Relaxed structures from a DFT study of these cases:
- an O vacancy near the interface of amorphous SiO2 on amorphous InGaZnO4
- an O vacancy with added NH near the interface of amorphous SiO2 on amorphous InGaZnO4

They can include metastable forms and reference structures, such as a clean host or a free molecule. Learned potentials proposed many of the starting structures, and made any amorphous part.

A periodic cell (Ga20HIn20NO149Si35Zn20, charge +1, net moment 1 μB), relaxed in r2SCAN:
246
Lattice="11 0 0 0 11 0 0 0 26.3236" pbc="T T T"
O 6.868 4.569 -0.002
Si 9.316 10.107 0.102
O 4.734 10.311 0.094
O 7.622 10 0.178
O 9.77 0.575 0.443
O 6.718 1.922 0.431
O 1.551 7.504 0.523
Zn 8.84 2.166 0.608
O 4.634 3.787 0.592
Zn 0.466 5.809 0.554
Ga 6.274 0.184 0.727
O 2.149 2.534 0.727
O 2.079 10.443 0.828
In 5.406 5.832 0.933
O 9.565 6.054 0.989
O 6.655 7.495 1.154
O 10.004 9.068 1.174
In 8.647 7.589 1.907
Ga 0.911 8.768 1.888
Zn 3.015 3.908 1.966
In 1.901 1.043 2.19
O 9.065 3.291 2.151
O 1.09 4.785 2.184
O 6.046 10.835 2.496
O 4.303 5.463 2.69
Zn 4.606 9.431 2.667
Ga 10.701 3.675 2.838
O 2.696 8.501 2.833
O 10.95 7.541 3.101
O 5.993 2.914 3.16
O 0.711 10.281 3.175
O 0.477 2.085 3.33
O 3.508 10.969 3.347
O 3.164 2.551 3.417
Zn 7.856 2.598 3.445
Zn 3.668 7.045 3.738
O 8.154 8.59 3.661
Ga 5.57 4.581 3.789
Zn 7.451 10.361 3.805
O 7.025 5.713 3.903
Zn 0.824 5.971 3.857
In 5.038 1.269 4.007
Ga 2.249 9.877 4.15
O 8.551 0.929 4.167
O 5.121 8.298 4.246
O 10.338 4.641 4.442
In 10.625 0.66 4.614
Zn 6.844 7.492 4.828
In 9.957 8.255 4.799
O 2.404 6.224 4.957
Ga 2.508 2.222 5.126
O 6.243 10.973 5.27
O 1.696 0.575 5.428
In 8.398 5.013 5.38
O 7.311 3.228 5.545
O 4.788 4.66 5.453
O 2.612 9.083 5.729
O 10.113 10.011 5.793
O 4.187 1.867 5.92
O 8.615 7.014 5.886
Zn 5.082 9.439 5.91
O 1.788 3.634 6.069
O 10.127 1.938 6.245
Zn 10.852 3.741 6.21
Ga 3.113 4.954 6.242
O 0.211 7.173 6.157
In 7.944 1.275 6.288
Ga 1.958 7.559 6.505
Ga 5.642 3.57 6.747
O 6.216 8.036 6.874
O 9.494 4.83 7.29
In 2.051 10.559 7.291
O 3.156 6.438 7.411
O 6.173 1.917 7.545
Ga 9.984 6.71 7.492
O 4.261 10.213 7.528
Ga 4.559 1.04 7.684
O 6.583 4.952 7.678
Zn 9.907 9.998 7.718
O 3.925 3.957 7.768
O 7.9 10.69 7.827
Zn 5.303 6.536 7.851
Ga 7.456 8.831 7.984
Zn 10.51 1.791 8.239
O 1.686 8.663 8.236
O 9.2 8.229 8.293
O 0.334 0.049 8.431
O 2.822 1.311 8.42
O 8.608 2.244 8.354
Ga 2.555 3.127 8.641
Ga 7.969 4.015 8.592
O 0.712 3.317 8.819
O 0.368 6.231 8.779
Ga 7.101 1.212 9.201
O 4.464 7.593 9.341
In 2.281 6.983 9.418
O 5.201 0.68 9.614
Ga 10.792 4.725 9.63
In 4.809 9.623 9.641
O 6.828 8.868 9.734
O 6.837 3.088 9.908
O 8.952 4.926 9.902
Zn 0.972 9.609 9.952
O 3.358 3.136 10.414
Zn 5.215 3.807 10.639
O 2.955 10.061 10.705
O 7.786 0.506 10.798
O 3.335 5.804 10.839
O 10.35 10.198 10.82
In 3.16 1.095 10.87
O 6.177 5.634 10.877
Ga 4.85 6.846 11.013
In 8.413 9.441 10.973
O 1.408 8.02 11.151
O 9.826 2.429 11.344
O 0.488 4.954 11.34
Ga 7.978 5.678 11.331
Zn 2.338 4.33 11.597
Ga 10.6 0.8 11.725
In 7.808 2.418 11.722
O 8.919 7.209 11.724
O 1.301 1.496 11.86
O 4.8 8.381 12.065
O 5.745 2.523 12.306
In 0.209 6.867 12.393
Zn 10.396 3.839 12.582
O 7.936 4.377 12.654
In 2.729 8.877 12.728
O 7.639 9.376 12.945
O 3.612 1.128 12.974
O 9.941 0.031 13.356
O 5.943 0.076 13.474
Si 5.115 1.478 13.46
O 2.382 4.098 13.525
N 4.714 5.455 13.537
O 2.219 6.794 13.471
Ga 5.796 9.137 13.515
Zn 8.563 7.793 13.635
O 10.293 5.501 13.7
H 5.185 6.358 13.665
O 10.447 8.37 13.686
O 1.396 10.164 13.739
Zn 7.926 0.124 13.801
In 1.842 1.915 13.91
O 8.167 2.04 14.074
O 10.818 2.651 14.079
In 6.385 3.917 14.111
Si 3.01 5.505 14.077
Si 10.855 9.878 14.114
O 6.584 7.613 14.424
O 4.111 9.175 14.481
O 5.229 2.352 14.785
Si 9.476 2.503 14.971
Si 9.796 5.414 15.228
O 8.674 6.613 15.44
O 9.066 3.993 15.506
O 6.403 5.217 15.641
O 3.235 5.62 15.664
Si 7.018 6.671 15.69
O 10.363 10.02 15.671
O 2.135 1.939 15.883
Si 4.078 9.643 16.059
O 9.758 1.531 16.22
O 0.061 5.594 16.189
O 5.407 10.554 16.221
O 7.902 10.768 16.436
O 2.757 10.451 16.481
Si 9.514 10.987 16.647
Si 2.465 0.949 17.084
O 4.372 3.701 17.091
O 6.664 7.347 17.101
O 4.255 8.404 17.067
Si 6.506 0.159 17.225
Si 3.534 5.06 17.157
O 6.299 1.755 17.405
Si 0.55 5.462 17.716
O 2.055 4.865 17.809
Si 5.255 7.459 17.914
O 3.771 1.358 17.976
Si 4.939 2.475 17.961
O 4.438 6.076 18.042
O 1.239 0.908 18.137
O 9.917 10.726 18.176
O 0.534 6.973 18.302
O 10.512 4.528 18.531
O 6.447 10.488 18.696
Si 10.928 0.683 19.026
O 10.076 2.033 19.288
O 5.311 3.03 19.442
O 5.72 8.057 19.35
O 2.574 8.092 19.602
Si 1.126 7.373 19.74
Si 10.308 3.539 19.796
Si 5.846 9.595 19.901
O 4.314 9.951 20.313
O 0.329 0.018 20.43
O 3.105 4.009 20.454
O 0.14 8.394 20.511
O 1.31 6.021 20.594
O 0.635 3.503 20.704
Si 4.683 3.822 20.691
O 9.068 4.059 20.718
O 5.275 5.324 20.875
Si 3.317 8.806 20.864
Si 1.754 4.567 21.113
O 6.699 9.788 21.25
Si 0.605 9.72 21.334
O 4.049 7.636 21.73
O 2.17 9.547 21.73
O 4.926 2.989 22.052
Si 5.019 6.387 22.07
Si 8.794 3.947 22.308
O 6.48 6.953 22.42
O 7.505 3.028 22.581
O 1.908 4.712 22.709
O 10.803 9.851 22.707
Si 6.725 10.361 22.787
O 6.039 0.821 22.902
O 8.896 8.041 22.853
Si 6.073 2.419 23.03
O 10.14 3.406 23.015
O 8.535 5.404 23.035
O 8.305 10.604 23.104
Si 7.851 6.881 23.229
O 4.371 5.558 23.334
Si 9.419 9.485 23.411
O 6.061 9.351 23.838
Si 2.92 5.062 23.903
O 5.735 2.879 24.55
Si 10.562 3.436 24.583
O 2.366 6.351 24.736
O 0.732 2.35 24.823
O 2.97 3.701 24.798
O 7.575 6.928 24.839
O 9.693 9.443 24.995
O 2.983 0.929 25.145
O 2.824 9.099 25.085
O 10.904 4.93 25.169
O 9.126 3.178 25.336
Si 2.239 2.379 25.433
In 8.704 5.273 25.644
In 6.193 8.464 25.644
Si 2.752 7.587 25.714
Si 3.138 10.483 25.911
Si 5.933 3.233 26.113
O 4.307 7.303 26.197

A periodic cell (Ga20HIn20NO149Si35Zn20, charge +1, net moment 1 μB), relaxed in r2SCAN:
246
Lattice="11 0 0 0 11 0 0 0 26.3236" pbc="T T T"
Si 9.332 10.1 0.126
O 4.748 10.293 0.081
O 7.639 9.984 0.182
O 6.722 1.905 0.395
O 9.776 0.566 0.497
O 1.556 7.48 0.512
Zn 8.841 2.162 0.607
O 4.645 3.766 0.569
Zn 0.46 5.791 0.583
Ga 6.287 0.169 0.721
O 2.158 2.505 0.721
O 2.09 10.422 0.802
In 5.412 5.811 0.93
O 9.555 6.029 1.003
O 6.635 7.493 1.175
O 10.008 9.04 1.183
In 8.634 7.578 1.898
Ga 0.928 8.733 1.883
Zn 3.014 3.883 1.956
In 1.891 1.007 2.182
O 9.057 3.252 2.182
O 1.08 4.742 2.191
O 6.067 10.796 2.486
O 4.316 5.417 2.682
Zn 4.628 9.382 2.67
O 2.729 8.461 2.818
Ga 10.701 3.63 2.858
O 10.986 7.488 3.086
O 0.74 10.257 3.129
O 6.017 2.858 3.162
O 0.472 2.041 3.338
O 3.518 10.936 3.306
O 3.158 2.546 3.421
Zn 7.871 2.496 3.46
Zn 3.677 7.001 3.739
O 8.173 8.55 3.681
Ga 5.567 4.523 3.785
Zn 7.416 10.294 3.848
O 7.031 5.639 3.914
Zn 0.831 5.918 3.881
In 5.039 1.215 3.98
Ga 2.259 9.844 4.129
O 8.562 0.836 4.22
O 5.151 8.232 4.248
O 10.376 4.549 4.498
In 10.645 0.617 4.636
In 9.977 8.177 4.783
O 2.432 6.152 4.944
Zn 6.843 7.41 4.862
Ga 2.551 2.225 5.138
O 6.177 10.907 5.27
O 1.754 0.572 5.373
In 8.418 4.952 5.372
O 4.781 4.597 5.452
O 7.299 3.168 5.583
O 2.645 9.018 5.693
O 10.569 9.853 5.756
O 4.256 1.902 5.886
O 8.602 6.973 5.873
Zn 5.054 9.319 5.936
O 0.203 7.017 6.116
In 7.916 1.234 6.332
O 10.107 1.868 6.294
O 1.873 3.565 6.266
Zn 10.875 3.66 6.305
Ga 3.171 4.981 6.285
Ga 1.918 7.521 6.493
Ga 5.657 3.519 6.722
O 6.201 7.93 6.955
In 1.976 10.492 7.213
O 9.458 4.775 7.292
O 3.048 6.397 7.444
Ga 10.006 6.633 7.504
O 4.259 10.151 7.527
O 8.139 10.508 7.484
Ga 4.5 0.98 7.596
O 6.132 1.831 7.597
Zn 10.007 9.847 7.609
O 6.593 4.905 7.68
O 4.003 3.892 7.896
Ga 7.519 8.814 7.873
O 2.749 1.248 8.182
O 1.612 8.62 8.176
Zn 10.36 1.667 8.313
O 9.222 8.133 8.304
O 8.488 2.212 8.441
Ga 2.395 3.017 8.432
Zn 5.699 6.605 8.395
O 0.304 10.994 8.436
Ga 7.974 4.017 8.588
O 0.566 3.237 8.744
O 0.365 6.155 8.783
Ga 6.829 1.445 9.375
In 2.297 6.931 9.381
Ga 10.783 4.661 9.644
O 4.352 7.623 9.559
O 6.828 9.052 9.591
In 4.751 9.616 9.617
O 5.036 0.7 9.671
Zn 4.84 4.078 9.807
O 6.624 3.273 9.931
O 8.953 4.863 9.93
Zn 0.9 9.616 9.882
O 3.13 3.014 10.242
O 6.308 6.119 10.41
O 3.49 5.528 10.588
O 2.83 10.106 10.666
O 7.685 0.649 10.811
In 8.383 9.595 10.841
O 10.338 10.276 10.851
In 3.197 1.105 10.955
O 1.349 7.968 11.048
Ga 7.929 5.789 11.217
O 0.531 4.941 11.323
Ga 4.799 6.719 11.328
O 9.784 2.47 11.406
Zn 2.352 4.237 11.52
O 8.969 7.246 11.667
Ga 10.599 0.857 11.793
In 7.746 2.602 11.774
O 1.305 1.545 11.952
O 4.684 8.507 12.155
In 0.117 6.87 12.325
O 5.739 2.357 12.35
In 2.592 8.951 12.535
Zn 10.538 3.812 12.6
O 7.644 4.568 12.577
O 7.631 9.45 12.8
N 4.612 5.66 13.04
O 3.615 1.005 13.066
O 9.971 0.036 13.398
O 2.172 6.893 13.416
O 2.448 4.162 13.473
Zn 8.542 7.849 13.54
Ga 5.846 9.161 13.455
Si 5.117 1.438 13.556
O 10.248 5.475 13.649
Zn 7.947 0.175 13.703
O 10.429 8.37 13.682
O 5.915 0.013 13.753
O 1.412 10.116 13.788
In 5.984 4.136 13.895
Si 3.066 5.621 13.915
In 1.888 1.96 13.966
O 8.219 2.056 14.005
O 10.861 2.67 14.132
Si 10.855 9.86 14.145
O 6.606 7.709 14.363
O 5.13 2.448 14.789
O 4.035 9.01 14.817
H 3.818 8.069 14.926
Si 9.469 2.524 14.963
Si 9.754 5.433 15.186
O 8.636 6.635 15.373
O 9.077 4.005 15.516
O 6.348 5.272 15.529
O 3.424 5.761 15.502
Si 6.985 6.704 15.606
O 10.358 10.006 15.699
O 2.138 2.014 15.936
O 0.015 5.685 16.147
O 9.735 1.533 16.206
O 5.359 10.626 16.348
Si 4.044 9.726 16.363
O 7.897 10.766 16.499
O 2.707 10.54 16.643
Si 9.511 10.997 16.657
O 4.402 3.758 17.008
Si 3.606 5.141 17.018
O 6.624 7.422 17.007
Si 2.448 1.081 17.18
Si 6.533 0.204 17.296
O 6.322 1.8 17.43
O 4.229 8.514 17.373
O 2.103 4.969 17.611
Si 0.575 5.511 17.644
Si 4.971 2.572 17.933
O 3.779 1.48 18.03
O 4.493 6.099 17.989
Si 5.323 7.475 17.976
O 1.227 1.085 18.229
O 9.957 10.766 18.181
O 0.56 6.995 18.298
O 10.608 4.523 18.49
O 6.479 10.517 18.759
Si 10.901 0.752 19.065
O 10.007 2.076 19.329
O 5.359 3.172 19.39
O 5.876 8.024 19.399
O 2.598 8.042 19.656
Si 10.339 3.583 19.782
Si 1.125 7.37 19.754
Si 5.912 9.575 19.944
O 4.363 9.896 20.311
O 3.127 4.078 20.411
O 0.31 0.058 20.452
O 0.157 8.425 20.502
O 1.25 6.011 20.607
O 0.672 3.48 20.683
Si 4.705 3.894 20.663
O 9.135 4.174 20.714
O 5.29 5.391 20.889
Si 3.332 8.8 20.893
Si 1.764 4.57 21.102
Si 0.616 9.75 21.332
O 6.749 9.786 21.293
O 2.188 9.595 21.71
O 4.053 7.658 21.801
O 4.952 3.02 22
Si 5.033 6.411 22.117
Si 8.828 4 22.294
O 7.528 3.082 22.524
O 6.49 6.98 22.477
O 1.942 4.694 22.694
O 10.829 9.861 22.716
Si 6.761 10.394 22.814
O 6.079 0.86 22.861
O 8.91 8.074 22.878
Si 6.102 2.459 22.985
O 10.158 3.429 23.01
O 8.56 5.436 23.063
O 8.338 10.641 23.142
Si 7.873 6.912 23.265
O 4.394 5.545 23.357
Si 9.45 9.514 23.434
Si 2.935 5.043 23.905
O 6.082 9.405 23.872
O 5.766 2.907 24.509
Si 10.573 3.426 24.582
O 2.369 6.333 24.723
O 0.739 2.334 24.814
O 2.976 3.68 24.793
O 7.604 6.953 24.874
O 9.741 9.469 25.014
O 2.996 0.911 25.128
O 2.842 9.076 25.069
O 10.914 4.913 25.185
O 9.134 3.159 25.327
Si 2.247 2.355 25.427
In 8.717 5.261 25.641
Si 2.758 7.566 25.703
In 6.186 8.465 25.656
Si 3.152 10.463 25.896
Si 5.946 3.225 26.084
O 4.313 7.278 26.185
O 6.881 4.56 26.313

A periodic cell (Ga20HIn20NO149Si35Zn20, charge +2), relaxed in r2SCAN:
246
Lattice="11 0 0 0 11 0 0 0 26.3236" pbc="T T T"
Si 9.317 10.095 0.119
O 4.73 10.277 0.111
O 7.626 9.975 0.182
O 6.723 1.897 0.428
O 9.759 0.555 0.529
O 1.551 7.472 0.52
Zn 8.831 2.156 0.62
O 4.647 3.756 0.59
Zn 0.453 5.786 0.569
Ga 6.276 0.158 0.723
O 2.16 2.501 0.732
O 2.067 10.405 0.815
In 5.407 5.805 0.914
O 9.543 6.011 1
O 6.626 7.49 1.168
O 10.001 9.033 1.173
In 8.62 7.571 1.88
Ga 0.922 8.741 1.869
Zn 3.015 3.877 1.954
In 1.882 1.005 2.183
O 9.054 3.235 2.205
O 1.073 4.738 2.19
O 6.052 10.799 2.496
Zn 4.607 9.388 2.646
O 4.307 5.425 2.677
O 2.725 8.464 2.826
Ga 10.704 3.627 2.865
O 10.983 7.494 3.084
O 0.727 10.251 3.148
O 6.008 2.86 3.175
O 3.502 10.937 3.318
O 0.47 2.037 3.354
O 3.15 2.546 3.435
Zn 7.856 2.502 3.48
Zn 3.677 7.002 3.732
O 8.168 8.556 3.668
Ga 5.554 4.532 3.775
Zn 7.404 10.291 3.836
O 7.016 5.652 3.915
Zn 0.833 5.923 3.856
In 5.022 1.218 3.983
Ga 2.251 9.837 4.138
O 8.551 0.833 4.231
O 5.142 8.247 4.254
O 10.377 4.549 4.505
In 10.645 0.607 4.641
In 9.974 8.187 4.772
O 2.42 6.162 4.942
Zn 6.84 7.427 4.86
Ga 2.539 2.216 5.148
O 6.178 10.898 5.269
O 1.738 0.564 5.406
O 4.766 4.59 5.442
In 8.414 4.962 5.355
O 7.309 3.168 5.58
O 2.639 9.021 5.711
O 10.514 9.863 5.778
O 4.239 1.883 5.902
O 8.595 6.981 5.854
Zn 5.026 9.324 5.948
O 0.187 7.036 6.124
In 7.915 1.229 6.325
O 10.11 1.864 6.311
O 1.867 3.561 6.28
Zn 10.87 3.672 6.309
Ga 3.159 4.982 6.276
Ga 1.907 7.515 6.485
Ga 5.641 3.513 6.712
O 6.217 7.951 6.92
In 1.989 10.489 7.247
O 9.445 4.793 7.284
O 3.023 6.393 7.442
Ga 9.998 6.648 7.512
Ga 4.492 0.968 7.627
O 6.132 1.818 7.562
O 6.583 4.922 7.647
Zn 10.002 9.852 7.64
O 4.262 10.139 7.555
O 8.121 10.552 7.556
O 4.008 3.899 7.888
Ga 7.5 8.84 7.888
O 2.739 1.254 8.222
O 1.584 8.639 8.206
Zn 10.361 1.679 8.321
Zn 5.663 6.598 8.325
O 9.204 8.146 8.299
O 8.499 2.24 8.435
Ga 2.391 3.039 8.425
O 0.295 0.002 8.482
Ga 7.973 4.047 8.548
O 0.557 3.254 8.745
O 0.346 6.175 8.8
Ga 6.832 1.408 9.305
In 2.29 6.95 9.386
O 4.377 7.608 9.484
O 6.831 9.035 9.609
O 5.038 0.704 9.665
Ga 10.777 4.676 9.661
In 4.76 9.607 9.746
Zn 4.832 4.118 9.812
O 6.597 3.254 9.865
O 8.936 4.856 9.928
Zn 0.935 9.619 9.958
O 3.12 3.055 10.237
O 6.299 6.045 10.442
O 3.465 5.559 10.572
O 2.829 10.127 10.726
O 7.69 0.652 10.76
In 3.144 1.134 10.929
In 8.386 9.575 10.861
O 10.348 10.281 10.88
O 1.417 7.999 11.096
Ga 7.942 5.809 11.233
Ga 4.793 6.75 11.274
O 9.786 2.47 11.42
O 0.492 4.962 11.351
Zn 2.333 4.277 11.52
In 7.749 2.651 11.594
O 8.964 7.283 11.666
Ga 10.617 0.871 11.821
O 1.296 1.597 11.963
O 4.774 8.585 11.982
In 0.132 6.922 12.343
O 5.875 2.544 12.481
Zn 10.4 3.889 12.617
O 7.865 4.536 12.594
In 2.699 8.954 12.728
O 7.609 9.486 12.801
O 3.651 1.205 13.014
N 4.566 6.019 13.104
O 9.926 0.103 13.422
O 2.511 4.204 13.447
Si 5.151 1.529 13.542
O 2.106 6.893 13.457
Zn 8.525 7.921 13.545
Ga 5.761 9.232 13.483
O 5.963 0.12 13.611
Zn 7.934 0.216 13.721
O 10.266 5.547 13.694
H 5.285 6.343 13.75
O 10.401 8.427 13.68
O 1.365 10.196 13.736
In 1.913 2.069 13.963
Si 3.068 5.664 13.964
O 10.865 2.755 14.148
Si 10.838 9.917 14.149
O 8.218 2.119 14.153
In 6.704 3.741 14.291
O 6.654 7.79 14.384
O 4.094 9.232 14.484
O 5.232 2.395 14.886
Si 9.541 2.558 15.046
Si 9.778 5.489 15.225
O 6.291 5.369 15.364
O 8.648 6.662 15.434
O 9.027 4.057 15.516
O 3.353 5.675 15.547
Si 7.003 6.764 15.616
O 10.372 10.052 15.706
O 2.145 2.056 15.932
Si 4.072 9.71 16.063
O 0.037 5.649 16.186
O 9.81 1.574 16.277
O 5.417 10.588 16.257
O 2.764 10.552 16.46
O 7.924 10.822 16.475
Si 9.531 0.021 16.689
O 6.614 7.364 17.043
Si 2.478 1.031 17.11
O 4.437 3.767 17.06
Si 3.566 5.11 17.06
O 4.214 8.465 17.069
Si 6.521 0.202 17.251
O 6.323 1.805 17.401
O 2.08 4.889 17.683
Si 0.578 5.489 17.696
Si 5.225 7.509 17.889
O 3.79 1.435 17.99
Si 4.966 2.541 17.954
O 4.415 6.125 18
O 1.256 0.967 18.16
O 9.948 10.749 18.209
O 0.585 6.989 18.304
O 10.561 4.54 18.524
O 6.458 10.547 18.727
Si 10.95 0.719 19.056
O 10.078 2.06 19.31
O 5.73 8.095 19.314
O 5.355 3.096 19.428
O 2.612 8.101 19.63
Si 10.332 3.568 19.8
Si 1.16 7.388 19.75
Si 5.861 9.617 19.907
O 4.336 9.971 20.341
O 3.123 4.028 20.423
O 0.364 0.05 20.451
O 0.171 8.417 20.507
O 1.329 6.032 20.602
O 0.657 3.513 20.708
Si 4.7 3.857 20.68
O 9.102 4.109 20.727
O 5.277 5.362 20.883
Si 3.341 8.825 20.894
Si 1.779 4.575 21.106
Si 0.63 9.739 21.342
O 6.725 9.768 21.255
O 4.076 7.663 21.769
O 2.19 9.564 21.753
O 4.939 3.013 22.038
Si 5.035 6.404 22.095
Si 8.813 3.961 22.311
O 6.503 6.955 22.445
O 7.517 3.048 22.568
O 1.945 4.692 22.702
O 10.815 9.865 22.709
Si 6.736 10.364 22.782
O 6.054 0.829 22.859
O 8.92 8.048 22.883
Si 6.085 2.425 23.005
O 10.147 3.396 23.025
O 8.557 5.406 23.079
O 8.312 10.61 23.116
Si 7.872 6.89 23.252
O 4.394 5.561 23.357
Si 9.437 9.503 23.419
O 6.06 9.375 23.848
Si 2.943 5.04 23.905
O 5.75 2.858 24.537
Si 10.575 3.41 24.588
O 2.362 6.317 24.74
O 0.746 2.326 24.829
O 2.985 3.678 24.802
O 7.588 6.938 24.863
O 9.725 9.484 25.004
O 2.995 0.902 25.149
O 2.828 9.068 25.079
O 10.905 4.906 25.181
Si 2.255 2.353 25.433
O 9.144 3.145 25.354
In 8.709 5.253 25.619
In 6.177 8.452 25.635
Si 2.751 7.556 25.706
Si 3.137 10.451 25.907
Si 5.943 3.207 26.099
O 4.306 7.276 26.19
O 6.879 4.545 26.313

A periodic cell (Ga20HIn20NO149Si35Zn20, charge +2), relaxed in r2SCAN:
246
Lattice="11 0 0 0 11 0 0 0 26.3236" pbc="T T T"
Si 9.327 10.11 0.131
O 4.727 10.283 0.128
O 7.635 9.986 0.19
O 6.714 1.907 0.387
O 9.762 0.57 0.541
O 1.559 7.474 0.518
Zn 8.83 2.171 0.607
O 4.644 3.77 0.571
Zn 0.46 5.791 0.578
Ga 6.282 0.172 0.721
O 2.155 2.501 0.728
O 2.062 10.405 0.811
In 5.413 5.813 0.924
O 9.552 6.022 1.012
O 6.625 7.504 1.186
O 10.009 9.041 1.179
Zn 3.026 3.879 1.947
In 8.627 7.583 1.886
Ga 0.934 8.748 1.866
In 1.889 1.006 2.185
O 9.068 3.24 2.198
O 1.088 4.741 2.192
O 6.074 10.812 2.495
Zn 4.63 9.392 2.637
O 4.325 5.422 2.687
O 2.745 8.466 2.815
Ga 10.715 3.631 2.865
O 0.007 7.5 3.088
O 0.745 10.259 3.144
O 6.031 2.865 3.174
O 3.519 10.942 3.307
O 0.492 2.049 3.366
O 3.175 2.555 3.429
Zn 7.88 2.499 3.479
Zn 3.694 7.008 3.731
O 8.184 8.557 3.679
Ga 5.575 4.531 3.786
Zn 7.422 10.297 3.842
O 7.04 5.646 3.925
Zn 0.852 5.925 3.858
In 5.041 1.222 3.975
Ga 2.272 9.835 4.125
O 8.568 0.836 4.239
O 5.163 8.249 4.245
O 10.391 4.556 4.505
In 10.659 0.612 4.642
In 9.99 8.178 4.777
O 2.443 6.162 4.946
Zn 6.854 7.419 4.855
Ga 2.559 2.228 5.138
O 6.192 10.914 5.273
O 1.762 0.579 5.395
In 8.432 4.961 5.374
O 4.797 4.601 5.46
O 7.32 3.17 5.594
O 2.656 9.021 5.699
O 10.563 9.855 5.767
O 4.265 1.901 5.898
O 8.609 6.982 5.877
Zn 5.059 9.322 5.929
O 0.207 7.024 6.127
In 7.918 1.231 6.341
O 10.116 1.874 6.303
O 1.892 3.563 6.286
Zn 10.89 3.672 6.298
Ga 3.184 4.985 6.281
Ga 1.927 7.515 6.479
Ga 5.676 3.523 6.727
O 6.209 7.937 6.952
In 2 10.498 7.218
O 9.47 4.779 7.3
O 3.044 6.393 7.449
Ga 10.014 6.638 7.513
O 4.277 10.159 7.523
O 8.141 10.521 7.516
Ga 4.521 0.989 7.602
O 6.152 1.839 7.614
Zn 10.011 9.851 7.616
O 6.61 4.902 7.695
O 4.024 3.897 7.91
Ga 7.527 8.817 7.873
O 2.775 1.247 8.233
O 1.62 8.629 8.183
Zn 10.377 1.677 8.303
O 9.228 8.138 8.315
O 0.317 0.004 8.438
Ga 2.409 3.03 8.425
Zn 5.722 6.603 8.388
O 8.511 2.21 8.461
Ga 7.996 4.017 8.595
O 0.581 3.236 8.749
O 0.37 6.161 8.802
Ga 6.861 1.435 9.398
In 2.304 6.934 9.379
O 4.358 7.621 9.544
O 6.824 9.037 9.592
In 4.76 9.615 9.614
O 5.067 0.691 9.681
Ga 10.798 4.656 9.654
Zn 4.869 4.076 9.807
O 6.649 3.265 9.949
O 8.969 4.865 9.943
Zn 0.893 9.593 9.861
O 3.14 3.037 10.255
O 6.325 6.132 10.401
O 3.532 5.545 10.607
O 2.827 10.095 10.643
O 10.311 10.233 10.8
O 7.718 0.641 10.851
In 3.182 1.103 10.888
In 8.368 9.534 10.863
O 1.355 7.974 11.052
Ga 7.935 5.784 11.222
O 0.576 4.936 11.319
Ga 4.83 6.755 11.314
O 9.801 2.494 11.397
Zn 2.407 4.243 11.557
Ga 10.536 0.834 11.703
O 8.972 7.247 11.669
In 7.765 2.627 11.803
O 1.274 1.435 11.901
O 4.694 8.532 12.137
O 5.731 2.348 12.347
In 0.129 6.859 12.313
In 2.6 8.996 12.525
Zn 10.693 3.756 12.617
O 7.594 4.588 12.586
O 7.631 9.412 12.835
O 3.615 0.916 13.007
N 4.591 5.71 13.03
O 9.948 0.017 13.342
Si 5.091 1.405 13.527
O 2.476 4.305 13.476
O 2.192 7.029 13.463
Ga 5.834 9.148 13.478
O 10.292 5.445 13.626
Zn 8.545 7.815 13.553
Zn 7.928 0.171 13.69
O 10.453 8.363 13.666
O 5.917 0.002 13.752
O 1.379 10.19 13.827
In 5.912 4.135 13.869
Si 3.075 5.742 13.942
In 1.75 1.463 13.968
O 8.227 2.047 13.985
O 10.893 2.588 14.128
Si 10.802 9.858 14.137
O 6.535 7.66 14.358
O 5.097 2.429 14.754
O 4.01 9.044 14.812
Si 9.481 2.504 14.945
H 3.759 8.109 14.907
Si 9.769 5.422 15.156
O 8.616 6.609 15.29
O 9.109 3.991 15.484
O 6.342 5.218 15.517
O 3.448 5.853 15.525
Si 6.966 6.661 15.588
O 10.293 10.003 15.678
O 2.172 1.893 15.861
O 10.993 5.719 16.144
O 9.723 1.523 16.199
Si 4.042 9.709 16.388
O 5.33 10.642 16.354
O 7.864 10.778 16.506
O 2.69 10.478 16.722
Si 9.475 10.998 16.666
O 4.362 3.761 16.968
Si 3.603 5.167 17.025
O 6.659 7.355 17.011
Si 2.439 1.047 17.184
Si 6.503 0.223 17.305
O 4.273 8.47 17.348
O 6.293 1.82 17.414
O 2.091 5.001 17.588
Si 0.557 5.528 17.642
Si 4.941 2.594 17.918
O 3.756 1.494 18.024
O 4.515 6.075 18.019
Si 5.359 7.445 17.985
O 1.196 1.114 18.199
O 9.947 10.765 18.178
O 0.531 7.003 18.307
O 10.605 4.518 18.476
O 6.46 10.539 18.765
Si 10.887 0.762 19.06
O 9.987 2.081 19.326
O 5.33 3.208 19.364
O 5.91 8.029 19.392
O 2.58 8.027 19.657
Si 10.333 3.588 19.777
Si 1.099 7.374 19.765
Si 5.905 9.579 19.945
O 4.348 9.88 20.285
O 0.318 0.068 20.437
O 3.12 4.122 20.413
O 0.139 8.44 20.505
O 1.209 6.016 20.623
O 0.671 3.477 20.672
Si 4.697 3.918 20.655
O 9.137 4.189 20.713
O 5.305 5.404 20.893
Si 3.319 8.793 20.887
Si 1.747 4.578 21.107
Si 0.61 9.763 21.329
O 6.725 9.795 21.302
O 2.181 9.595 21.705
O 4.05 7.661 21.799
O 4.946 3.028 21.982
Si 5.03 6.417 22.124
Si 8.824 4.011 22.292
O 7.521 3.096 22.519
O 6.48 6.993 22.504
O 1.924 4.686 22.701
O 10.819 9.888 22.709
Si 6.745 10.409 22.821
O 6.066 0.875 22.867
O 8.907 8.089 22.89
Si 6.093 2.474 22.975
O 10.15 3.432 23.012
O 8.56 5.446 23.07
O 8.323 10.653 23.144
Si 7.874 6.922 23.272
O 4.382 5.542 23.354
Si 9.444 9.535 23.433
Si 2.926 5.035 23.904
O 6.063 9.431 23.89
O 5.759 2.93 24.501
Si 10.569 3.422 24.581
O 2.361 6.321 24.732
O 0.732 2.328 24.822
O 2.971 3.671 24.796
O 7.611 6.963 24.886
O 9.743 9.505 25.013
O 2.988 0.9 25.147
O 2.837 9.069 25.077
O 10.907 4.909 25.189
O 9.131 3.155 25.332
Si 2.241 2.349 25.43
In 8.718 5.263 25.635
Si 2.757 7.556 25.703
In 6.183 8.464 25.654
Si 3.137 10.451 25.909
Si 5.942 3.231 26.076
O 4.314 7.274 26.181
O 6.884 4.561 26.32
